Relaxed structures from a DFT study of a free-standing (111) film of 5 cation layers cut from monoclinic (P21/c) ZrO2; with 1 × (3 O replaced by 2 N) on each face per 49 Å² cell

They can include metastable forms, forms that only their symmetry keeps from distorting, and reference structures, such as a clean host or a free molecule. Many lattices were held, and may come from another functional. Learned potentials proposed many of the starting structures, and made any amorphous part.

A film (4 N, 34 O and 20 Zr atoms), relaxed in r2SCAN+rVV10:
58
Lattice="7.3283 0 0 -3.1496 6.743 0 0 0 27.1" pbc="T T F"
O -0.24 0.981 7.003
O 1.729 5.421 6.976
O 3.554 1.992 7.177
Zr 5.223 0.637 7.731
O -2.012 4.384 7.74
Zr 1.606 1.254 7.806
Zr 3.248 4.147 7.948
Zr -0.047 4.652 8.076
N 1.363 3.147 8.336
O -0.01 6.639 8.662
O 3.037 5.943 9.039
O 5.567 1.682 9.469
O 1.099 0.942 9.79
O 3.409 3.429 9.893
N -0.208 4.377 10.12
Zr 1.401 2.961 10.582
Zr 5.335 3.391 10.64
Zr 6.544 0.207 10.781
Zr -0.509 6.449 10.822
O -2.424 5.514 11.246
O 1.48 6.585 11.382
O -0.458 2.168 11.656
O 2.431 1.518 11.86
O 1.885 3.994 12.307
O 4.738 3.265 12.635
O -0.437 5.636 12.849
O 3.458 6.68 13.034
Zr 1.552 5.72 13.372
Zr -2.333 5.253 13.511
Zr 2.837 2.511 13.588
Zr 6.28 2.043 13.727
O 4.373 1.083 14.065
O 0.94 2.127 14.251
O 3.094 4.498 14.464
O -1.381 3.769 14.792
O -1.928 6.244 15.24
O 0.96 5.593 15.442
O 6.35 1.177 15.718
O 2.927 2.248 15.854
Zr 4.436 0.81 16.319
Zr 1.01 1.313 16.278
Zr 2.495 4.371 16.459
Zr -0.898 4.8 16.518
N 0.711 3.385 16.981
O 4.421 4.332 17.207
O 2.553 0.076 17.31
O 2.263 6.079 17.629
O 4.791 1.817 18.061
O 0.512 1.122 18.438
N -0.862 4.613 18.764
Zr 0.548 3.108 19.025
Zr 4.581 3.614 19.152
Zr -1.107 6.505 19.294
Zr 5.753 0.38 19.368
O 2.513 3.377 19.363
O 4.275 5.767 19.922
O 3.89 0.034 20.098
O 6.099 2.339 20.124

A film (4 N, 34 O and 20 Zr atoms), relaxed in r2SCAN+rVV10:
58
Lattice="7.3283 0 0 -3.1496 6.743 0 0 0 27.2" pbc="T T F"
O 1.804 5.316 7.015
O -0.21 0.941 7.116
O 3.507 2.087 7.225
O -2.022 4.439 7.746
Zr 5.185 0.576 7.834
Zr 1.642 1.188 7.88
Zr 3.307 4.134 7.974
Zr -0.053 4.678 8.111
O 1.379 3.14 8.42
N -0.014 6.617 8.654
O 3.022 5.93 9.117
O 5.565 1.682 9.522
O 1.075 0.994 9.853
O 3.399 3.402 9.927
N -0.199 4.334 10.153
Zr 1.419 2.967 10.682
Zr 5.339 3.381 10.705
Zr 6.552 0.207 10.843
Zr -0.491 6.443 10.816
O -2.415 5.507 11.272
O 1.484 6.587 11.447
O -0.46 2.173 11.729
O 2.423 1.501 11.929
O 1.895 3.983 12.374
O 4.733 3.262 12.696
O -0.427 5.591 12.894
O 3.469 6.673 13.086
Zr 1.545 5.723 13.432
Zr -2.32 5.253 13.562
Zr 2.844 2.499 13.656
Zr 6.284 2.04 13.792
O 4.378 1.073 14.126
O 0.941 2.131 14.317
O 3.093 4.496 14.523
O -1.391 3.759 14.859
O -1.913 6.243 15.291
O 0.959 5.589 15.504
O 6.355 1.163 15.778
O 2.932 2.241 15.913
Zr 1.013 1.307 16.341
Zr 4.439 0.803 16.382
Zr 2.498 4.367 16.515
Zr -0.897 4.795 16.578
N 0.714 3.379 17.042
O 4.421 4.331 17.269
O 2.554 0.071 17.373
O 2.264 6.072 17.692
O 4.794 1.812 18.122
O 0.514 1.117 18.5
N -0.86 4.607 18.825
Zr 0.55 3.104 19.087
Zr 4.582 3.609 19.213
Zr 5.755 0.374 19.431
O 2.515 3.369 19.427
Zr -1.105 6.499 19.356
O 4.276 5.762 19.985
O 3.892 0.029 20.159
O 6.101 2.333 20.185

A film (4 N, 34 O and 20 Zr atoms), relaxed in r2SCAN+rVV10:
58
Lattice="7.3283 0 0 -3.1496 6.743 0 0 0 27.2" pbc="T T F"
O 1.801 5.326 7.006
O -0.213 0.954 7.106
O 3.505 2.099 7.215
O -2.026 4.452 7.729
Zr 5.182 0.587 7.824
Zr 1.639 1.2 7.87
Zr 3.305 4.145 7.965
Zr -0.057 4.689 8.101
O 1.375 3.151 8.41
N -0.017 6.628 8.643
O 3.019 5.941 9.107
O 5.563 1.693 9.511
O 1.073 1.005 9.843
O 3.397 3.411 9.917
N -0.204 4.345 10.144
Zr 1.416 2.979 10.674
Zr 5.334 3.391 10.7
Zr 6.547 0.22 10.831
Zr -0.495 6.455 10.804
O -2.421 5.519 11.264
O 1.478 6.605 11.436
O -0.459 2.183 11.719
O 2.41 1.509 11.926
O 1.9 3.997 12.36
O 4.731 3.27 12.688
O -0.43 5.596 12.879
O 3.462 6.687 13.076
Zr 1.539 5.731 13.418
Zr -2.329 5.269 13.544
Zr 2.829 2.504 13.656
Zr 6.289 2.041 13.782
O 4.366 1.084 14.124
O 0.93 2.176 14.321
O 3.097 4.503 14.513
O -1.4 3.775 14.84
O -1.909 6.263 15.274
O 0.959 5.588 15.481
O 6.35 1.167 15.764
O 2.922 2.252 15.936
Zr 4.43 0.807 16.369
Zr 0.994 1.316 16.396
Zr 2.495 4.38 16.5
Zr -0.914 4.792 16.527
N 0.706 3.426 17.057
O 4.432 4.36 17.283
O 2.577 0.023 17.358
O 2.266 6.078 17.688
O 4.809 1.829 18.093
N 0.518 1.143 18.558
O -0.874 4.62 18.789
Zr 0.559 3.083 19.099
Zr 4.525 3.628 19.236
Zr -1.139 6.57 19.331
Zr 5.794 0.442 19.376
O 2.527 3.32 19.472
O 4.326 5.671 19.986
O 3.863 0.073 20.094
O 6.028 2.445 20.194
